Relaxed point defects in Ag6Cr2O9 (Fm-3m)

Each is one defect in a periodic cell, named by the atoms that it adds and removes. Nearby atoms may have rearranged, and its site needn't be the most stable one. Unless it was free, the lattice is the bulk crystal's, which may come from another functional.

One O vacancy (Ag36Cr12O53), relaxed in r2SCAN+U:
101
Lattice="4.9453 9.8907 4.9453 -9.8907 4.9453 4.9453 24.7267 -19.7813 -4.9453" pbc="T T T"
O 23.245 -16.397 -3.466
Ag 19.757 -14.853 -2.641
Cr 17.269 -12.409 -2.441
Ag 24.733 -14.864 -2.305
O 13.271 -8.339 -1.565
O 18.225 -13.366 -1.484
O 21.298 -13.33 -1.529
O 16.315 -11.452 -1.481
O 13.368 -11.445 -1.468
O 23.216 -11.419 -1.527
Ag 14.835 -12.829 -0.001
Ag 19.751 -12.199 -0.013
O 9.893 -9.891 -0.003
Ag 12.2 -9.92 -0.012
Ag 17.476 -9.919 0.006
O 19.785 -9.891 -0.004
Ag 22.093 -9.874 0
Ag 27.666 -9.892 0.001
Ag 9.881 -7.584 -0.031
Ag 19.795 -7.583 0.03
Ag 14.838 -7.254 0.002
Ag 7.25 -4.962 -0.024
O 4.943 -4.945 0.003
Ag 12.528 -4.94 -0.046
O 14.836 -4.945 0
Ag 4.915 -2.639 -0.01
O 16.303 -11.438 1.467
O 13.327 -8.39 1.505
O 26.278 -8.421 1.471
O 8.332 -6.511 1.545
O 11.414 -6.473 1.5
O 8.361 -3.44 1.517
O 11.418 -3.417 1.511
O 3.382 -1.477 1.471
O 6.445 -1.527 1.523
O 13.331 -1.501 1.509
O 3.381 1.484 1.468
O 16.402 -8.345 1.566
O 23.182 -8.325 1.559
O 18.313 -6.429 1.565
O 21.266 -6.415 1.557
O 18.311 -3.469 1.563
O 21.252 -3.475 1.551
Ag -0.001 0.002 2.006
Ag 4.933 -4.974 2.31
Ag 14.882 -4.95 2.308
Ag 9.891 0.017 2.312
Cr 2.427 -2.436 2.427
Cr -2.441 2.428 2.433
Cr 2.425 2.442 2.425
Cr 12.368 -7.429 2.461
Cr 17.356 -7.388 2.52
Cr 22.222 -7.373 2.513
Cr 7.406 -2.484 2.478
Cr 12.375 -2.461 2.468
Cr 17.354 -2.51 2.518
Cr 7.413 2.484 2.484
Ag 9.891 -4.962 2.633
Ag 4.899 0.005 2.638
Ag 14.848 0.029 2.636
Ag 19.783 -4.947 2.939
O 6.451 -3.444 3.437
O 13.336 -3.418 3.422
O -1.471 -1.47 3.394
O 1.471 -1.477 3.382
O 8.364 -1.529 3.435
O 11.42 -1.506 3.429
O -1.484 1.47 3.389
O 1.468 1.484 3.381
O 8.368 1.527 3.445
O 11.449 1.566 3.401
O -3.401 3.379 3.387
O 3.379 3.399 3.379
O 6.454 3.444 3.44
O 16.401 -6.429 3.477
O 16.399 -3.469 3.475
O -6.497 3.475 3.475
O 3.479 6.493 3.479
Ag 4.944 2.309 4.944
Ag -0.013 2.637 4.915
Ag -7.885 4.947 4.944
Ag -2.312 4.928 4.945
O -0.004 4.945 4.949
Ag 2.305 4.974 4.939
Ag 4.946 7.883 4.946
Ag 14.867 -2.307 4.955
Ag 7.253 -0.005 4.991
Ag 12.531 0.017 4.969
Ag 9.901 2.639 4.976
Ag 7.581 4.974 4.957
Ag 0.03 7.253 4.959
O 3.466 6.506 6.427
O 6.414 6.499 6.414
O 1.557 8.421 6.43
O 6.51 3.394 6.51
O -3.435 6.474 6.472
O -1.517 8.385 6.475
Ag -4.951 9.919 7.25
Cr 2.513 7.463 7.386
Ag 0.024 9.908 7.586
O -3.464 11.452 8.411
